Relaxed structures: Pm-3m Sc3InN(110) on Pbam Bi2Al4O9(010)

3 cells of Sc3InN(110) on 2 of Bi2Al4O9(010), with [1-11] along [100]; the film is strained by +4.1% and −0.2% in the plane and −0.8% along its normal. The learned potential PET-MAD placed the film on the substrate, for up to three pairs of terminations. DFT then relaxed up to 6 Å on each side of the interface, with the rest of the substrate held and the rest of the film rigid, and the same atoms of each slab alone.

The interface (40 Al, 20 Bi, 12 In, 12 N, 90 O and 36 Sc atoms), relaxed in r2SCAN+rVV10:
210
Lattice="0 7.6954 0 -11.3532 0 0 0 0 48" pbc="T T F"
Bi -5.781 1.95 7.01
Bi -0.104 1.95 7.01
O -9.682 2.85 7.256
O -4.005 2.85 7.256
O -6.915 3.17 8.183
O -1.239 3.17 8.183
Al -8.535 2.617 8.541
Al -2.858 2.617 8.541
O -11.284 0.734 8.767
O -5.607 0.734 8.767
O -8.466 0.828 8.829
O -2.789 0.828 8.829
Al -9.864 7.62 9.695
Al -7.089 7.638 9.704
Al -4.187 7.62 9.695
Al -1.412 7.638 9.704
O -9.002 3.442 10.012
O -3.326 3.442 10.012
O -8.489 6.432 10.073
O -2.812 6.432 10.073
O -11.327 6.534 10.156
O -5.65 6.534 10.156
Bi -11.226 2.687 10.898
Bi -5.549 2.687 10.898
Al -8.586 4.877 10.913
Al -2.91 4.877 10.913
O -9.907 0.922 11.25
O -7.085 0.934 11.241
O -4.23 0.922 11.25
O -1.408 0.934 11.241
O -7.122 4.781 11.939
O -1.446 4.781 11.939
O -9.967 4.856 12.031
O -4.29 4.856 12.031
Al -8.485 1.151 12.325
Al -2.809 1.151 12.325
Bi -5.738 6.415 12.298
Bi -0.061 6.415 12.298
O -8.523 2.782 12.951
O -2.846 2.782 12.951
O -5.677 2.746 13.086
O 0 2.746 13.086
O -8.515 0 13.64
O -2.838 0 13.64
Al -9.876 3.848 13.64
Al -7.154 3.848 13.64
Al -4.199 3.848 13.64
Al -1.477 3.848 13.64
O -5.677 4.949 14.194
O 0 4.949 14.194
O -8.515 4.905 14.346
O -2.838 4.905 14.346
Bi -5.677 1.285 14.977
Bi 0 1.285 14.977
Al -8.515 6.551 14.953
Al -2.838 6.551 14.953
O -9.932 2.874 15.31
O -7.098 2.874 15.31
O -4.256 2.874 15.31
O -1.421 2.874 15.31
O -9.932 6.722 16.021
O -7.098 6.722 16.021
O -4.256 6.722 16.021
O -1.421 6.722 16.021
Al -8.515 2.703 16.378
Al -2.838 2.703 16.378
Bi -5.677 5.132 16.354
Bi 0 5.132 16.354
O -8.515 1.058 16.985
O -2.838 1.058 16.985
O -5.677 1.102 17.137
O 0 1.102 17.137
Al -9.876 0 17.691
Al -7.154 0 17.691
Al -4.199 0 17.691
Al -1.477 0 17.691
O -8.515 3.848 17.691
O -2.838 3.848 17.691
O -5.677 6.594 18.245
O 0 6.594 18.245
O -8.515 6.638 18.397
O -2.838 6.638 18.397
Bi -5.677 2.563 19.028
Bi 0 2.563 19.028
Al -8.515 4.992 19.004
Al -2.838 4.992 19.004
O -9.932 0.974 19.361
O -7.098 0.974 19.361
O -4.256 0.974 19.361
O -1.421 0.974 19.361
O -9.932 4.821 20.072
O -7.098 4.821 20.072
O -4.256 4.821 20.072
O -1.421 4.821 20.072
Al -8.515 1.145 20.428
Al -2.838 1.145 20.428
Bi -5.677 6.411 20.404
Bi 0 6.411 20.404
O -8.515 2.79 21.036
O -2.838 2.79 21.036
O -5.677 2.746 21.187
O 0 2.746 21.187
O -8.515 0 21.742
O -2.838 0 21.742
Al -9.876 3.848 21.742
Al -7.154 3.848 21.742
Al -4.199 3.848 21.742
Al -1.477 3.848 21.742
O -5.692 4.943 22.334
O -0.015 4.942 22.338
O -8.523 4.896 22.424
O -2.827 4.908 22.429
Al -8.553 6.528 23.024
Al -2.86 6.535 23.038
Bi -11.334 1.299 23.105
Bi -5.598 1.314 23.093
O -7.094 2.791 23.336
O -9.921 2.869 23.426
O -1.4 2.878 23.413
O -4.203 2.928 23.475
O -9.968 6.731 24.095
O -4.258 6.723 24.113
O -7.141 6.761 24.075
O -1.476 6.72 24.167
Al -8.462 2.732 24.452
Bi -0.085 5.038 24.493
Bi -5.792 5.095 24.54
Al -2.77 2.828 24.562
O -5.721 1.18 25.24
O -0.016 1.135 25.267
O -8.564 1.167 25.291
O -2.874 1.203 25.297
O -8.188 4.181 25.358
Al -4.348 0.006 25.641
O -2.352 4.183 25.635
Al -7.166 0.003 25.667
Al -1.458 0.055 25.695
Al -9.943 7.665 25.667
O -5.768 6.719 26.359
O -8.581 6.708 26.531
O -0.042 6.76 26.5
O -2.964 6.871 26.621
Al -8.397 4.952 26.879
Al -2.812 5.072 27.076
O -4.273 4.462 27.727
O -9.856 4.527 27.788
O -7.422 4.119 28.099
Sc -10.984 5.986 28.367
Bi -6.509 0.523 28.507
O -1.718 5.729 28.477
Bi -1.144 2.23 28.673
Sc -2.911 7.537 28.657
Sc -5.64 3.663 28.792
Sc -8.995 3.735 29.497
In -10.642 0.73 30.357
N -6.722 2.133 30.408
N -10.811 4.792 30.415
Sc -1.458 5.655 30.539
In -6.954 5.984 30.541
In -3.171 3.235 30.629
N -3.163 7.177 30.637
Sc -4.899 0.868 30.77
Sc -7.928 0.94 31.738
Sc -0.164 3.304 31.821
Sc -9.758 5.975 31.8
Sc -2.035 0.765 31.92
Sc -6.077 3.445 31.938
Sc -4.15 5.868 31.955
Sc -10.664 0.819 33.529
N -1.181 2.084 33.517
Sc -3.075 3.349 33.511
In -8.796 3.422 33.491
N -5.029 4.658 33.538
Sc -6.92 6.046 33.513
N -8.811 7.283 33.479
In -5.005 0.834 33.642
In -1.215 5.928 33.569
Sc -7.833 0.839 35.072
Sc -2.156 0.841 35.072
Sc -5.941 3.406 35.072
Sc -0.264 3.404 35.072
Sc -9.725 5.971 35.072
Sc -4.048 5.97 35.072
In -10.693 0.791 36.626
Sc -5.005 0.841 36.613
N -6.902 2.112 36.615
Sc -8.79 3.406 36.613
In -3.124 3.356 36.626
N -10.687 4.677 36.615
In -6.909 5.921 36.626
Sc -1.221 5.971 36.613
N -3.118 7.242 36.615
Sc -7.903 0.75 38.046
Sc -0.334 3.315 38.046
Sc -4.118 5.88 38.046
Sc -2.262 0.719 38.375
Sc -6.046 3.284 38.375
Sc -9.831 5.849 38.375
In -5.114 0.724 39.669
N -1.173 2.172 39.703
In -8.899 3.289 39.669
N -4.957 4.737 39.703
In -1.33 5.854 39.669
N -8.742 7.302 39.703
Sc -10.741 0.73 39.779
Sc -3.172 3.295 39.779
Sc -6.957 5.861 39.779
Sc -7.787 0.925 40.961
Sc -0.218 3.49 40.961
Sc -4.002 6.055 40.961

The strained slab of Pm-3m Sc3InN(110) alone (12 In, 12 N and 36 Sc atoms), relaxed in r2SCAN+rVV10:
60
Lattice="0 7.6954 0 -11.3532 0 0 0 0 25.6" pbc="T T F"
Sc -2.134 0.897 6.814
Sc -5.918 3.463 6.814
Sc -9.702 6.027 6.814
In -10.734 0.786 8.143
Sc -5.024 0.789 8.112
N -6.811 2.205 8.146
Sc -8.809 3.354 8.112
In -3.165 3.351 8.143
N -10.596 4.77 8.147
In -6.949 5.917 8.144
Sc -1.24 5.919 8.112
N -3.027 7.335 8.147
Sc -7.889 0.772 9.504
Sc -0.32 3.337 9.504
Sc -4.104 5.902 9.504
Sc -2.179 0.809 9.784
Sc -5.963 3.374 9.784
Sc -9.748 5.939 9.784
In -4.984 0.833 11.236
Sc -10.651 0.872 11.246
N -1.194 2.148 11.242
In -8.768 3.398 11.236
Sc -3.083 3.437 11.246
N -4.978 4.714 11.242
Sc -6.867 6.002 11.246
In -1.199 5.963 11.236
N -8.762 7.279 11.242
Sc -7.802 0.876 12.802
Sc -2.126 0.877 12.802
Sc -5.91 3.443 12.802
Sc -0.233 3.441 12.802
Sc -9.694 6.008 12.802
Sc -4.017 6.006 12.802
Sc -4.974 0.878 14.343
N -6.871 2.149 14.345
Sc -8.759 3.443 14.343
N -10.656 4.714 14.345
Sc -1.19 6.008 14.343
N -3.087 7.279 14.345
In -10.662 0.827 14.356
In -3.093 3.393 14.356
In -6.878 5.958 14.356
Sc -7.872 0.786 15.776
Sc -0.303 3.352 15.776
Sc -4.087 5.917 15.776
Sc -2.231 0.756 16.105
Sc -6.016 3.321 16.105
Sc -9.8 5.886 16.105
In -5.083 0.76 17.399
N -1.142 2.209 17.433
In -8.868 3.325 17.399
N -4.926 4.774 17.433
In -1.299 5.891 17.399
N -8.711 7.339 17.433
Sc -10.71 0.767 17.509
Sc -3.142 3.332 17.509
Sc -6.926 5.897 17.509
Sc -7.756 0.962 18.691
Sc -0.187 3.527 18.691
Sc -3.971 6.092 18.691
